Relaxed structures from a DFT study of I on Te's site in free-standing monolayer 2H-MoTe2

They can include metastable forms and reference structures, such as a clean host or a free molecule. Learned potentials proposed many of the starting structures, and made any amorphous part.

A slab (IMo36Te71, charge +2, net moment 1 μB), relaxed in r2SCAN+rVV10:
108
Lattice="21.2375 0 0 -10.6187 18.3922 0 0 0 20" pbc="T T F"
Te -0.002 2.044 8.233
Te 7.077 2.044 8.182
Te 10.619 2.045 8.178
Te 14.163 2.049 8.179
Te 3.532 2.056 8.203
Te 17.707 2.054 8.199
Te -1.775 5.099 8.2
Te 1.777 5.096 8.2
Te 5.309 5.109 8.185
Te 8.85 5.111 8.177
Te 12.389 5.109 8.174
Te 15.925 5.11 8.188
Te -3.54 8.171 8.176
Te -0.002 8.163 8.188
Te 3.542 8.172 8.182
Te 7.081 8.173 8.176
Te 10.617 8.174 8.175
Te 14.158 8.176 8.175
Te -5.313 11.239 8.176
Te -1.769 11.238 8.18
Te 1.772 11.236 8.177
Te 5.309 11.241 8.178
Te 8.851 11.24 8.175
Te 12.388 11.238 8.178
Te -7.082 14.307 8.18
Te -3.543 14.306 8.181
Te 0 14.306 8.178
Te 3.545 14.309 8.178
Te 7.086 14.305 8.184
Te 10.617 14.303 8.188
Te -8.863 17.369 8.205
Te -5.322 17.376 8.188
Te -1.772 17.375 8.179
Te 1.776 17.372 8.18
Te 5.321 17.378 8.196
Te 8.865 17.372 8.2
Mo 3.526 0.01 9.993
Mo 7.074 0 9.98
Mo 10.622 0.001 9.975
Mo 14.157 0.012 9.981
Mo 17.719 0.009 9.993
Mo 1.785 3.076 10.015
Mo 5.317 3.071 9.99
Mo 8.849 3.069 9.975
Mo 12.39 3.066 9.975
Mo 15.926 3.065 9.989
Mo 19.448 3.077 10.015
Mo -3.544 6.137 9.989
Mo 0.004 6.114 9.991
Mo 3.544 6.133 9.989
Mo 7.08 6.13 9.978
Mo 10.623 6.13 9.974
Mo 14.15 6.136 9.977
Mo -5.307 9.195 9.975
Mo -1.777 9.192 9.979
Mo 1.77 9.193 9.979
Mo 5.316 9.197 9.975
Mo 8.848 9.2 9.974
Mo 12.387 9.192 9.974
Mo -7.081 12.263 9.976
Mo -3.544 12.257 9.975
Mo 0.006 12.26 9.975
Mo 3.538 12.265 9.976
Mo 7.083 12.256 9.977
Mo 10.619 12.257 9.979
Mo -5.315 15.328 9.98
Mo -1.772 15.331 9.975
Mo 1.773 15.325 9.976
Mo 5.317 15.323 9.981
Mo 8.849 15.327 9.992
Mo 12.389 15.315 9.991
Mo 10.617 18.373 10.017
I -0.002 2.045 11.826
Te 3.571 2.047 11.796
Te 7.092 2.043 11.78
Te 10.619 2.045 11.772
Te 14.147 2.047 11.783
Te 17.667 2.045 11.799
Te -1.785 5.139 11.795
Te 1.787 5.136 11.797
Te 5.32 5.117 11.785
Te 8.854 5.112 11.773
Te 12.385 5.109 11.775
Te 15.914 5.118 11.781
Te -3.546 8.185 11.783
Te -0.002 8.176 11.777
Te 3.547 8.186 11.778
Te 7.083 8.176 11.774
Te 10.617 8.174 11.771
Te 14.156 8.179 11.774
Te -5.312 11.239 11.773
Te -1.769 11.242 11.771
Te 1.771 11.24 11.775
Te 5.309 11.24 11.772
Te 8.849 11.235 11.777
Te 12.39 11.233 11.773
Te -7.072 14.294 11.783
Te -3.539 14.303 11.772
Te -0.001 14.305 11.772
Te 3.54 14.306 11.777
Te 7.076 14.292 11.781
Te 10.617 14.289 11.786
Te -8.834 17.341 11.796
Te 8.835 17.344 11.802
Te -5.31 17.369 11.781
Te -1.768 17.372 11.774
Te 1.771 17.369 11.774
Te 5.309 17.372 11.775

A slab (IMo36Te71, charge +1), relaxed in r2SCAN+rVV10:
108
Lattice="21.2375 0 0 -10.6187 18.3922 0 0 0 20" pbc="T T F"
Te 0 2.043 8.237
Te 7.077 2.048 8.182
Te 10.619 2.046 8.177
Te 14.161 2.048 8.182
Te 3.532 2.056 8.204
Te 17.705 2.056 8.204
Te -1.777 5.096 8.205
Te 1.777 5.097 8.205
Te 5.311 5.111 8.189
Te 8.849 5.112 8.175
Te 12.388 5.111 8.175
Te 15.926 5.11 8.189
Te -3.542 8.17 8.183
Te 0 8.16 8.193
Te 3.542 8.17 8.182
Te 7.081 8.174 8.176
Te 10.619 8.175 8.174
Te 14.156 8.174 8.175
Te -5.311 11.239 8.177
Te -1.771 11.234 8.179
Te 1.77 11.235 8.179
Te 5.311 11.239 8.177
Te 8.85 11.238 8.175
Te 12.387 11.238 8.176
Te -7.084 14.305 8.182
Te -3.544 14.307 8.179
Te 0 14.305 8.178
Te 3.544 14.307 8.179
Te 7.084 14.305 8.183
Te 10.619 14.303 8.189
Te -8.863 17.371 8.205
Te -5.321 17.377 8.193
Te -1.774 17.374 8.179
Te 1.774 17.374 8.179
Te 5.321 17.377 8.193
Te 8.863 17.371 8.204
Mo 3.523 0.01 9.994
Mo 7.077 0.006 9.979
Mo 10.618 0.002 9.972
Mo 14.16 0.007 9.979
Mo 17.715 0.01 9.994
Mo 1.787 3.075 10.018
Mo 5.315 3.069 9.99
Mo 8.849 3.07 9.973
Mo 12.388 3.07 9.973
Mo 15.922 3.069 9.99
Mo 19.45 3.075 10.018
Mo 0 6.111 9.994
Mo 3.545 6.134 9.99
Mo 7.084 6.134 9.976
Mo 10.618 6.132 9.971
Mo 14.153 6.134 9.976
Mo 17.692 6.134 9.99
Mo -1.774 9.191 9.979
Mo 1.774 9.191 9.979
Mo 5.313 9.195 9.974
Mo 8.85 9.196 9.971
Mo 12.387 9.196 9.971
Mo 15.924 9.194 9.974
Mo -3.541 12.261 9.973
Mo 0 12.258 9.972
Mo 3.541 12.261 9.973
Mo 7.082 12.259 9.974
Mo 10.618 12.256 9.976
Mo 14.155 12.259 9.974
Mo -5.316 15.325 9.979
Mo -1.773 15.329 9.972
Mo 1.773 15.329 9.972
Mo 5.316 15.326 9.979
Mo 8.849 15.321 9.99
Mo 12.389 15.32 9.99
Mo 10.618 18.372 10.018
I 0 2.044 11.826
Te 3.573 2.046 11.797
Te 7.094 2.046 11.777
Te 10.619 2.045 11.768
Te 14.143 2.046 11.777
Te 17.664 2.045 11.797
Te -1.788 5.137 11.797
Te 1.788 5.137 11.797
Te 5.325 5.118 11.781
Te 8.854 5.112 11.77
Te 12.383 5.112 11.77
Te 15.912 5.118 11.782
Te -3.549 8.186 11.778
Te 0 8.176 11.775
Te 3.548 8.187 11.778
Te 7.084 8.178 11.77
Te 10.619 8.175 11.767
Te 14.153 8.178 11.771
Te -5.311 11.239 11.768
Te -1.771 11.241 11.769
Te 1.77 11.241 11.769
Te 5.31 11.239 11.768
Te 8.849 11.234 11.771
Te 12.389 11.234 11.77
Te -7.073 14.291 11.778
Te -3.539 14.304 11.769
Te 0 14.305 11.765
Te 3.538 14.304 11.769
Te 7.073 14.291 11.777
Te 10.619 14.287 11.781
Te -8.833 17.341 11.797
Te 8.833 17.341 11.797
Te -5.307 17.37 11.775
Te -1.768 17.371 11.769
Te 1.768 17.371 11.769
Te 5.307 17.37 11.775

A slab (IMo36Te71, net moment 1 μB), relaxed in r2SCAN+rVV10:
108
Lattice="21.2375 0 0 -10.6187 18.3922 0 0 0 20" pbc="T T F"
Te 3.571 2.039 8.168
Te 7.09 2.04 8.18
Te 10.617 2.037 8.175
Te 14.144 2.039 8.183
Te 17.655 2.029 8.159
Te -1.764 5.1 8.225
Te 1.775 5.109 8.212
Te 5.317 5.098 8.192
Te 8.853 5.106 8.175
Te 12.386 5.106 8.173
Te 15.925 5.096 8.191
Te -3.538 8.169 8.181
Te 0.001 8.186 8.173
Te 3.539 8.171 8.187
Te 7.08 8.171 8.176
Te 10.62 8.174 8.174
Te 14.159 8.169 8.178
Te -5.313 11.241 8.177
Te -1.772 11.239 8.181
Te 1.771 11.242 8.178
Te 5.312 11.241 8.178
Te 8.851 11.241 8.176
Te 12.387 11.241 8.175
Te -7.087 14.311 8.182
Te -3.544 14.306 8.175
Te -0.002 14.306 8.177
Te 3.54 14.305 8.177
Te 7.084 14.31 8.181
Te 10.618 14.315 8.195
Te -8.867 17.389 8.206
Te -5.318 17.373 8.199
Te -1.772 17.368 8.177
Te 1.767 17.367 8.175
Te 5.311 17.369 8.198
Te 8.86 17.388 8.208
Te -0.003 2.094 8.278
Mo 3.529 0.017 9.995
Mo 7.088 0.001 9.978
Mo 17.698 0.014 9.995
Mo 5.328 3.043 9.989
Mo 15.912 3.039 9.989
Mo 19.311 3.031 10.009
Mo 1.908 3.061 10.01
Mo 8.857 3.063 9.972
Mo 12.376 3.065 9.972
Mo 3.562 6.134 9.987
Mo 7.09 6.128 9.974
Mo 10.621 6.129 9.969
Mo 14.149 6.123 9.973
Mo 17.678 6.139 9.985
Mo 0.018 6.183 9.995
Mo -5.31 9.198 9.97
Mo -1.766 9.197 9.977
Mo 1.762 9.205 9.977
Mo 5.316 9.199 9.971
Mo 8.85 9.196 9.969
Mo 12.388 9.198 9.968
Mo -3.544 12.266 9.971
Mo 0.001 12.265 9.971
Mo 3.54 12.265 9.971
Mo 7.084 12.264 9.972
Mo 10.62 12.259 9.975
Mo 14.152 12.263 9.971
Mo -8.844 15.334 9.99
Mo -5.312 15.318 9.977
Mo -1.774 15.326 9.971
Mo 1.769 15.327 9.971
Mo 5.309 15.316 9.978
Mo 8.841 15.332 9.99
Mo -0.001 18.386 9.972
Mo 3.525 18.389 9.978
Mo 10.617 18.374 10.02
Te 3.607 2.027 11.831
Te 7.106 2.038 11.778
Te 10.617 2.037 11.769
Te 14.128 2.037 11.775
Te 17.618 2.016 11.841
I 0 2.089 11.804
Te -1.785 5.133 11.763
Te 1.796 5.142 11.78
Te 5.331 5.106 11.773
Te 8.858 5.108 11.767
Te 12.382 5.108 11.769
Te 15.913 5.104 11.772
Te -3.546 8.184 11.772
Te 0.001 8.205 11.793
Te 3.547 8.187 11.768
Te 7.084 8.175 11.765
Te 10.62 8.174 11.762
Te 14.157 8.173 11.762
Te -5.312 11.24 11.764
Te -1.773 11.245 11.764
Te 1.771 11.248 11.768
Te 5.311 11.241 11.764
Te 8.849 11.236 11.766
Te 12.389 11.236 11.767
Te -7.075 14.296 11.775
Te -3.539 14.302 11.77
Te -0.002 14.305 11.765
Te 3.534 14.302 11.769
Te 7.072 14.295 11.777
Te 10.618 14.298 11.774
Te -8.836 17.357 11.797
Te -5.304 17.364 11.768
Te -1.767 17.364 11.77
Te 1.762 17.364 11.771
Te 5.296 17.36 11.77
Te 8.83 17.356 11.796

A slab (IMo36Te71, net moment 1 μB), relaxed in r2SCAN+rVV10:
108
Lattice="21.2375 0 0 -10.6187 18.3922 0 0 0 20" pbc="T T F"
Te 3.542 2.049 8.219
Te 7.081 2.049 8.186
Te 10.627 2.048 8.18
Te 14.17 2.049 8.183
Te 17.724 2.049 8.205
Te -1.757 5.09 8.207
Te 1.786 5.15 8.164
Te 5.308 5.123 8.194
Te 8.851 5.114 8.18
Te 12.396 5.113 8.177
Te 15.941 5.107 8.196
Te -3.534 8.17 8.183
Te 0.003 8.173 8.2
Te 3.547 8.19 8.184
Te 7.084 8.181 8.177
Te 10.624 8.177 8.178
Te 14.163 8.175 8.177
Te -5.305 11.24 8.18
Te -1.765 11.241 8.178
Te 1.772 11.244 8.179
Te 5.309 11.245 8.178
Te 8.85 11.241 8.177
Te 12.39 11.245 8.18
Te -7.077 14.311 8.186
Te -3.535 14.307 8.182
Te 0.005 14.308 8.18
Te 3.541 14.308 8.178
Te 7.074 14.298 8.184
Te 10.61 14.308 8.193
Te 8.826 17.345 8.162
Te -8.847 17.374 8.218
Te -5.294 17.368 8.174
Te -1.763 17.375 8.181
Te 1.776 17.374 8.178
Te 5.316 17.376 8.2
Te 0.05 2.021 8.277
Mo 10.628 0.003 9.973
Mo 14.155 0.008 9.979
Mo 17.719 0.001 9.995
Mo 5.331 3.084 9.987
Mo 8.858 3.07 9.973
Mo 12.398 3.072 9.974
Mo 15.935 3.058 9.99
Mo 19.454 3.075 10.018
Mo 1.832 3.208 10.008
Mo -3.526 6.137 9.99
Mo 0.016 6.12 9.995
Mo 7.085 6.146 9.977
Mo 10.625 6.133 9.972
Mo 14.161 6.135 9.977
Mo 3.532 6.16 9.991
Mo -5.305 9.193 9.974
Mo -1.775 9.203 9.98
Mo 1.78 9.209 9.981
Mo 5.319 9.207 9.976
Mo 8.853 9.2 9.972
Mo 12.395 9.198 9.971
Mo -7.074 12.261 9.973
Mo -3.532 12.261 9.973
Mo 0.003 12.263 9.974
Mo 3.538 12.267 9.975
Mo 7.078 12.256 9.975
Mo 10.613 12.258 9.976
Mo -5.298 15.333 9.979
Mo -1.763 15.329 9.974
Mo 1.775 15.331 9.974
Mo 5.307 15.319 9.98
Mo 8.823 15.328 9.99
Mo 12.387 15.308 9.987
Mo 10.531 18.276 10.007
Mo -7.028 18.369 9.995
Mo -3.533 18.389 9.979
I 0.043 2.024 11.8
Te 7.097 2.047 11.772
Te 10.626 2.048 11.766
Te 14.153 2.046 11.777
Te 17.682 2.039 11.797
Te 3.579 2.05 11.772
Te -1.769 5.13 11.795
Te 5.32 5.129 11.775
Te 8.855 5.115 11.767
Te 12.391 5.114 11.769
Te 15.927 5.115 11.774
Te 1.792 5.186 11.837
Te -3.54 8.186 11.778
Te 0.002 8.188 11.77
Te 3.553 8.204 11.779
Te 7.088 8.184 11.772
Te 10.624 8.177 11.765
Te 14.16 8.179 11.769
Te -5.305 11.24 11.766
Te -1.766 11.247 11.772
Te 5.309 11.245 11.771
Te 8.85 11.237 11.771
Te 12.391 11.241 11.766
Te 1.771 11.25 11.774
Te -7.069 14.298 11.772
Te -3.53 14.303 11.769
Te 0.005 14.308 11.768
Te 3.536 14.306 11.774
Te 7.065 14.286 11.778
Te 10.611 14.295 11.774
Te -8.83 17.342 11.771
Te 8.797 17.321 11.836
Te -5.279 17.359 11.795
Te -1.758 17.372 11.769
Te 1.771 17.372 11.772
Te 5.303 17.369 11.769

A slab (IMo36Te71, net moment 1 μB), relaxed in r2SCAN+rVV10:
108
Lattice="21.2375 0 0 -10.6187 18.3922 0 0 0 20" pbc="T T F"
Te 3.538 2.047 8.218
Te 7.076 2.045 8.187
Te 10.621 2.045 8.181
Te 14.164 2.046 8.184
Te 17.719 2.047 8.205
Te -1.762 5.088 8.207
Te 1.781 5.147 8.164
Te 5.303 5.121 8.194
Te 8.846 5.112 8.181
Te 12.39 5.11 8.179
Te 15.936 5.104 8.197
Te -3.538 8.167 8.184
Te -0.002 8.171 8.2
Te 3.542 8.188 8.185
Te 7.079 8.179 8.178
Te 10.619 8.175 8.179
Te 14.158 8.172 8.179
Te -5.31 11.237 8.181
Te -1.771 11.238 8.179
Te 1.767 11.242 8.18
Te 5.304 11.243 8.179
Te 8.845 11.238 8.178
Te 12.385 11.242 8.181
Te -7.082 14.307 8.186
Te -3.54 14.304 8.183
Te 0 14.305 8.181
Te 3.536 14.306 8.179
Te 7.069 14.296 8.185
Te 10.606 14.305 8.194
Te 8.821 17.342 8.163
Te -8.853 17.372 8.219
Te -5.3 17.365 8.175
Te -1.769 17.372 8.182
Te 1.77 17.372 8.179
Te 5.311 17.374 8.2
Te 0.044 2.018 8.277
Mo 10.622 0 9.974
Mo 14.149 0.006 9.98
Mo 5.325 3.082 9.988
Mo 8.853 3.068 9.974
Mo 12.393 3.069 9.975
Mo 15.93 3.056 9.991
Mo 19.45 3.074 10.018
Mo 1.828 3.203 10.007
Mo -3.531 6.134 9.991
Mo 0.011 6.118 9.995
Mo 7.08 6.143 9.977
Mo 10.62 6.131 9.973
Mo 14.156 6.132 9.978
Mo 3.527 6.158 9.991
Mo -1.779 9.201 9.98
Mo 1.775 9.207 9.981
Mo 5.314 9.205 9.976
Mo 8.848 9.197 9.973
Mo 12.389 9.196 9.973
Mo 15.927 9.19 9.975
Mo -7.079 12.258 9.974
Mo -3.538 12.258 9.975
Mo -0.002 12.26 9.975
Mo 3.534 12.265 9.976
Mo 7.073 12.254 9.976
Mo 10.609 12.255 9.977
Mo -5.304 15.33 9.98
Mo -1.768 15.326 9.975
Mo 1.77 15.329 9.975
Mo 5.302 15.317 9.981
Mo 8.819 15.325 9.991
Mo 12.383 15.306 9.987
Mo 10.526 18.274 10.007
Mo -7.035 18.368 9.995
Mo -3.539 18.386 9.98
Mo 7.095 18.39 9.995
I 0.037 2.022 11.802
Te 3.574 2.048 11.772
Te 7.091 2.045 11.772
Te 10.621 2.046 11.767
Te 14.148 2.044 11.778
Te 17.678 2.037 11.797
Te -1.774 5.128 11.796
Te 5.315 5.127 11.775
Te 8.85 5.112 11.768
Te 12.386 5.111 11.77
Te 15.923 5.112 11.775
Te 1.787 5.183 11.836
Te -3.544 8.183 11.778
Te -0.003 8.185 11.771
Te 3.548 8.201 11.779
Te 7.082 8.182 11.772
Te 10.619 8.175 11.766
Te 14.155 8.176 11.77
Te -5.31 11.237 11.767
Te -1.771 11.244 11.773
Te 1.767 11.248 11.774
Te 5.304 11.243 11.772
Te 8.844 11.234 11.772
Te 12.386 11.238 11.767
Te -7.074 14.295 11.773
Te -3.536 14.301 11.77
Te -0.001 14.305 11.769
Te 3.531 14.304 11.774
Te 7.06 14.284 11.779
Te 10.606 14.292 11.775
Te -8.836 17.34 11.771
Te 8.793 17.319 11.837
Te -5.286 17.357 11.795
Te -1.764 17.369 11.77
Te 1.765 17.369 11.773
Te 5.298 17.367 11.77

A slab (IMo36Te71, charge +1), relaxed in HSE06:
108
Lattice="21.0747 0 0 -10.5374 18.2512 0 0 0 20" pbc="T T F"
Te 0 2.029 8.242
Te 3.506 2.039 8.212
Te 7.024 2.031 8.196
Te 10.537 2.029 8.193
Te 14.05 2.032 8.195
Te 17.568 2.04 8.212
Te -1.763 5.059 8.213
Te 1.764 5.059 8.213
Te 5.272 5.071 8.201
Te 8.783 5.072 8.191
Te 12.292 5.072 8.191
Te 15.803 5.072 8.201
Te -3.516 8.11 8.196
Te 0 8.1 8.206
Te 3.515 8.109 8.195
Te 7.027 8.111 8.191
Te 10.537 8.112 8.191
Te 14.047 8.112 8.191
Te -1.757 11.15 8.195
Te 1.757 11.15 8.195
Te -5.27 11.153 8.193
Te 5.27 11.153 8.192
Te 8.783 11.151 8.19
Te 12.293 11.151 8.191
Te -7.028 14.194 8.195
Te -3.516 14.197 8.195
Te 0 14.195 8.196
Te 3.516 14.197 8.194
Te 7.028 14.194 8.195
Te 10.538 14.192 8.2
Te -8.794 17.237 8.212
Te -5.278 17.243 8.206
Te -1.759 17.239 8.194
Te 1.759 17.24 8.195
Te 5.278 17.243 8.205
Te 8.794 17.237 8.212
Mo 3.495 0.011 9.996
Mo 7.024 0.006 9.985
Mo 10.537 0.001 9.982
Mo 14.051 0.006 9.985
Mo 17.579 0.01 9.995
Mo 5.273 3.043 9.994
Mo 8.781 3.046 9.982
Mo 12.293 3.046 9.982
Mo 15.801 3.043 9.993
Mo 1.774 3.051 10.018
Mo 19.301 3.052 10.017
Mo -3.516 6.087 9.994
Mo 0 6.063 9.997
Mo 3.517 6.087 9.993
Mo 7.03 6.086 9.983
Mo 10.537 6.084 9.98
Mo 14.045 6.087 9.984
Mo -1.761 9.121 9.986
Mo 1.761 9.121 9.985
Mo 5.272 9.124 9.981
Mo 8.782 9.125 9.98
Mo 12.293 9.125 9.98
Mo 15.802 9.124 9.982
Mo -3.514 12.167 9.982
Mo 0 12.164 9.982
Mo 3.514 12.167 9.981
Mo 7.028 12.165 9.981
Mo 10.537 12.162 9.983
Mo 14.047 12.166 9.982
Mo -8.78 15.204 9.993
Mo -5.275 15.207 9.986
Mo -1.759 15.211 9.982
Mo 1.759 15.211 9.982
Mo 5.275 15.208 9.984
Mo 8.78 15.205 9.992
Mo 10.537 18.232 10.017
I 0 2.028 11.81
Te 3.543 2.029 11.792
Te 7.038 2.03 11.776
Te 10.537 2.029 11.769
Te 14.037 2.03 11.777
Te 17.531 2.029 11.791
Te -1.773 5.096 11.792
Te 1.774 5.096 11.792
Te 5.283 5.077 11.778
Te 8.786 5.072 11.772
Te 12.289 5.072 11.771
Te 15.793 5.077 11.778
Te -3.521 8.122 11.777
Te 0 8.112 11.773
Te 3.521 8.122 11.776
Te 7.029 8.114 11.771
Te 10.537 8.112 11.769
Te 14.045 8.114 11.772
Te 8.781 11.149 11.771
Te 12.293 11.149 11.771
Te -5.27 11.153 11.769
Te -1.757 11.154 11.771
Te 1.757 11.154 11.77
Te 5.271 11.153 11.769
Te -7.02 14.184 11.777
Te -3.513 14.195 11.771
Te 0 14.195 11.768
Te 3.513 14.194 11.77
Te 7.02 14.184 11.775
Te 10.537 14.18 11.777
Te -8.767 17.21 11.791
Te -5.268 17.237 11.772
Te -1.755 17.238 11.771
Te 1.756 17.238 11.771
Te 5.268 17.237 11.772
Te 8.766 17.21 11.791

A slab (IMo36Te71, net moment 1 μB), relaxed in HSE06:
108
Lattice="21.0747 0 0 -10.5374 18.2512 0 0 0 20" pbc="T T F"
Te 3.512 2.03 8.232
Te 7.025 2.028 8.191
Te 10.542 2.029 8.187
Te 14.057 2.029 8.189
Te 17.585 2.029 8.213
Te -1.745 5.05 8.213
Te 1.769 5.117 8.162
Te 5.263 5.082 8.201
Te 8.778 5.071 8.188
Te 12.297 5.07 8.185
Te 15.816 5.064 8.204
Te -3.51 8.105 8.19
Te -0.002 8.11 8.207
Te 3.517 8.127 8.191
Te 7.026 8.116 8.182
Te 10.538 8.111 8.185
Te 14.051 8.108 8.184
Te -5.267 11.149 8.187
Te -1.756 11.152 8.185
Te 1.754 11.156 8.185
Te 5.263 11.156 8.185
Te 8.778 11.15 8.182
Te 12.291 11.155 8.188
Te -7.024 14.195 8.191
Te -3.512 14.193 8.189
Te 0 14.195 8.187
Te 3.508 14.195 8.184
Te 7.012 14.183 8.189
Te 10.524 14.194 8.2
Te -8.783 17.236 8.23
Te -5.252 17.227 8.174
Te -1.754 17.238 8.19
Te 1.757 17.238 8.185
Te 5.269 17.239 8.207
Te 8.746 17.203 8.161
Te 0.047 2.002 8.283
Mo 10.544 0 9.973
Mo 14.04 0.006 9.979
Mo 8.787 3.04 9.973
Mo 12.3 3.045 9.974
Mo 15.809 3.029 9.989
Mo 5.294 3.058 9.987
Mo 19.3 3.052 10.016
Mo 1.812 3.203 10.009
Mo -3.5 6.087 9.99
Mo 0.013 6.073 9.996
Mo 3.499 6.114 9.99
Mo 7.027 6.099 9.976
Mo 10.54 6.082 9.972
Mo 14.049 6.084 9.976
Mo -1.766 9.131 9.979
Mo 1.763 9.139 9.98
Mo 5.275 9.134 9.975
Mo 8.78 9.126 9.972
Mo 12.296 9.123 9.972
Mo 15.806 9.118 9.974
Mo -7.021 12.163 9.973
Mo -3.509 12.163 9.974
Mo -0.001 12.166 9.974
Mo 3.506 12.171 9.974
Mo 7.02 12.158 9.974
Mo 10.526 12.159 9.975
Mo -5.261 15.211 9.979
Mo -1.754 15.207 9.974
Mo 1.757 15.21 9.974
Mo 5.261 15.197 9.979
Mo 8.747 15.206 9.988
Mo 12.292 15.18 9.986
Mo 10.427 18.124 10.008
Mo -6.963 18.214 9.996
Mo -3.511 18.245 9.979
Mo 7.041 18.246 9.994
I 0.043 2.004 11.77
Te 3.55 2.032 11.761
Te 7.04 2.027 11.767
Te 10.542 2.029 11.759
Te 14.041 2.027 11.771
Te 17.544 2.018 11.788
Te -1.757 5.089 11.788
Te 5.275 5.088 11.766
Te 8.783 5.072 11.758
Te 12.292 5.071 11.762
Te 15.802 5.071 11.766
Te 1.775 5.156 11.839
Te -3.516 8.12 11.77
Te -0.003 8.126 11.762
Te 3.523 8.141 11.771
Te 7.03 8.119 11.765
Te 10.539 8.111 11.757
Te 14.048 8.112 11.763
Te -5.267 11.149 11.759
Te 8.777 11.146 11.764
Te -1.756 11.158 11.766
Te 1.754 11.162 11.767
Te 5.264 11.156 11.763
Te 12.293 11.151 11.758
Te -7.017 14.183 11.766
Te -3.507 14.189 11.762
Te 0 14.195 11.76
Te 3.504 14.193 11.766
Te 7.005 14.172 11.77
Te 10.524 14.181 11.764
Te -8.768 17.203 11.761
Te -5.237 17.219 11.796
Te -1.748 17.236 11.761
Te 1.753 17.235 11.765
Te 5.256 17.233 11.761
Te 8.716 17.179 11.837

A slab (IMo36Te71, charge -1), relaxed in r2SCAN+rVV10:
108
Lattice="21.2375 0 0 -10.6187 18.3922 0 0 0 20" pbc="T T F"
Te 1.78 5.205 8.092
Te 7.053 2.048 8.178
Te 10.618 2.05 8.181
Te 14.173 2.051 8.188
Te 17.742 2.054 8.201
Te -1.725 5.1 8.222
Te 5.283 5.113 8.19
Te 8.833 5.108 8.191
Te 12.395 5.109 8.178
Te 15.955 5.103 8.198
Te -3.521 8.169 8.185
Te 0.008 8.202 8.196
Te 3.545 8.196 8.204
Te 7.075 8.176 8.175
Te 10.62 8.168 8.183
Te 14.168 8.167 8.187
Te -5.297 11.235 8.187
Te 8.848 11.234 8.187
Te 12.392 11.234 8.178
Te -1.757 11.255 8.181
Te 1.777 11.262 8.175
Te 5.309 11.253 8.18
Te -7.065 14.299 8.204
Te -3.526 14.305 8.178
Te 0.01 14.319 8.183
Te 3.544 14.319 8.185
Te 7.077 14.301 8.185
Te 10.611 14.294 8.206
Te -8.848 17.326 8.188
Te 8.847 17.344 8.171
Te -5.299 17.355 8.165
Te -1.775 17.382 8.198
Te 1.778 17.383 8.179
Te 5.332 17.384 8.21
Te 0.074 2 8.296
Te 3.453 2.032 8.299
Mo 7.053 0.007 9.981
Mo 10.633 0.011 9.976
Mo 14.157 0.011 9.981
Mo 17.745 0.007 9.996
Mo 5.325 3.083 9.986
Mo 8.839 3.055 9.975
Mo 12.392 3.074 9.975
Mo 15.944 3.057 9.99
Mo 19.467 3.056 10.014
Mo 1.743 3.375 10.002
Mo -3.517 6.138 9.99
Mo 3.492 6.141 9.992
Mo 7.058 6.146 9.977
Mo 10.623 6.124 9.973
Mo 14.166 6.12 9.978
Mo 0.08 6.162 9.993
Mo -5.294 9.188 9.976
Mo -1.769 9.222 9.98
Mo 1.772 9.241 9.982
Mo 5.328 9.221 9.978
Mo 8.844 9.186 9.975
Mo 12.391 9.195 9.974
Mo 10.623 12.239 9.98
Mo 14.161 12.24 9.977
Mo -3.523 12.269 9.976
Mo 0.015 12.276 9.977
Mo 3.54 12.274 9.978
Mo 7.074 12.261 9.979
Mo -5.267 15.333 9.983
Mo -1.763 15.324 9.977
Mo 1.777 15.345 9.977
Mo 5.314 15.321 9.983
Mo 8.819 15.329 9.994
Mo 12.389 15.302 9.995
Mo -7.066 18.249 10
Mo 10.595 18.216 10.016
Te 3.494 2.039 11.69
I 0.065 1.996 11.764
Te 7.067 2.049 11.781
Te 14.157 2.05 11.775
Te 17.701 2.046 11.799
Te 10.617 2.051 11.768
Te -1.736 5.135 11.777
Te 5.294 5.118 11.777
Te 8.837 5.108 11.758
Te 12.39 5.109 11.771
Te 15.943 5.11 11.773
Te -3.526 8.183 11.777
Te 0.006 8.214 11.774
Te 3.55 8.208 11.763
Te 7.078 8.177 11.777
Te 10.62 8.167 11.764
Te 14.166 8.17 11.763
Te -5.296 11.234 11.765
Te 8.846 11.228 11.767
Te 12.394 11.229 11.775
Te -1.758 11.259 11.773
Te 1.776 11.267 11.782
Te 5.308 11.252 11.776
Te -7.053 14.284 11.764
Te -3.52 14.301 11.78
Te 0.01 14.319 11.771
Te 3.539 14.316 11.773
Te 7.067 14.289 11.784
Te 10.609 14.279 11.772
Te -8.827 17.292 11.82
Te -5.282 17.347 11.811
Te 8.817 17.32 11.836
Te -1.77 17.381 11.757
Te 1.773 17.381 11.776
Te 5.318 17.378 11.764
Te 1.781 5.24 11.908
